Relaxed crystal structures

Ca7NbSi2N9 (P-1), relaxed in r2SCAN:
{"group": "P-1", "cell": {"a": 5.947, "b": 5.788, "c": 18.037, "alpha": 96.95, "beta": 83.13, "gamma": 121.38}, "sites": [["Ca", "1a", 0, 0, 0], ["Ca", "1h", 0.5, 0.5, 0.5], ["Ca", "2i", 0.8379, 0.1783, 0.5205], ["Ca", "2i", 0.6519, 0.0591, 0.1469], ["Ca", "2i", 0.9679, 0.71, 0.1597], ["Ca", "2i", 0.3076, 0.3974, 0.1637], ["Ca", "2i", 0.5357, 0.7183, 0.3278], ["Ca", "2i", 0.9099, 0.4758, 0.3264], ["Nb", "2i", 0.3378, 0.6732, 0.0146], ["Si", "2i", 0.0865, 0.1264, 0.3794], ["Si", "2i", 0.3571, 0.087, 0.2763], ["N", "2i", 0.0541, 0.0942, 0.2795], ["N", "2i", 0.3905, 0.1224, 0.3745], ["N", "2i", 0.1421, 0.4346, 0.42], ["N", "2i", 0.833, 0.8453, 0.4224], ["N", "2i", 0.6115, 0.3723, 0.2339], ["N", "2i", 0.3115, 0.78, 0.2365], ["N", "2i", 1.0166, 0.3957, 0.0699], ["N", "2i", 0.6102, 0.6707, 0.068], ["N", "2i", 0.3416, 0.9985, 0.0666]]}
